Relaxed structures: Zn4ZrP2As2

One point defect at a time was put into Zn4ZrP2As2: As-on-Zn antisite; Zn-on-Zr antisite. The perfect cell has 36 atoms. Its lattice was held, and the atoms relaxed.

A neutral As-on-Zn antisite in Zn4ZrP2As2 (P4/mmm), 36-atom cell, relaxed in PBE (VASP):
36
Lattice="0 7.9403 0 -7.9403 0 0 3.9702 3.9702 11.4895" pbc="T T T"
As -7.795 3.97 0.012
As -4.116 3.97 0.012
As -3.959 7.94 0.015
As -0.011 7.94 0.015
Zn -1.985 3.97 1.654
Zn -5.955 7.94 1.732
Zn -3.97 1.994 1.771
Zn 0 1.994 1.771
Zn -3.97 5.946 1.771
Zn 0 5.946 1.771
Zn -5.955 3.97 1.902
Zn -1.985 7.94 1.852
P -1.985 2.03 3.046
P -1.985 5.91 3.046
P -5.955 1.94 3.076
P -5.955 6 3.076
Zr -5.955 2.004 5.726
As -3.982 3.97 5.737
As 0.012 3.97 5.737
Zr -5.955 5.936 5.726
Zr -1.985 5.979 5.719
As -3.964 7.94 5.735
As -0.006 7.94 5.735
Zr -1.985 9.902 5.719
P -1.985 5.899 8.384
P 1.985 5.914 8.408
P -1.985 9.981 8.384
P 1.985 9.967 8.408
Zn -1.985 7.94 9.539
Zn -3.927 5.916 9.737
Zn -0.044 5.916 9.737
Zn -3.927 9.965 9.737
Zn -0.044 9.965 9.737
Zn -1.985 3.97 9.785
Zn 1.985 3.97 9.846
As 1.985 7.94 9.776

A neutral Zn-on-Zr antisite in Zn4ZrP2As2 (P4/mmm), 36-atom cell, relaxed in PBE (VASP):
36
Lattice="0 7.9403 0 -7.9403 0 0 3.9702 3.9702 11.4895" pbc="T T T"
As -0.018 0.021 0.025
As -0.018 3.955 0.025
Zn -4.013 1.988 1.748
Zn -2.003 3.971 1.749
Zn -0.019 5.958 1.743
Zn -2.003 7.946 1.749
Zn -5.967 3.947 1.813
Zn -3.996 5.958 1.753
Zn -5.967 7.97 1.813
Zn 0.012 1.988 1.87
P -2.009 5.958 3.048
P -2.025 1.988 3.058
P -5.983 5.958 3.061
P -5.939 1.988 3.171
Zn -5.415 1.988 5.743
Zr -2.067 1.988 5.755
As -0.081 4.004 5.755
As -3.934 4.056 5.756
Zr -2.024 5.958 5.755
Zr 1.777 5.958 5.755
As -3.934 7.861 5.756
As -0.081 7.913 5.755
P 2.002 9.929 8.329
P 1.957 5.958 8.447
P -2.009 5.958 8.463
P -2.025 9.929 8.451
Zn 0.014 9.929 9.633
Zn 1.972 3.945 9.69
Zn 1.972 7.972 9.69
Zn -2.003 3.97 9.762
Zn -3.997 5.958 9.758
Zn -0.018 5.958 9.768
Zn -2.003 7.947 9.762
Zn -4.015 9.929 9.755
As -0.016 7.964 11.483
As -0.016 11.893 11.483
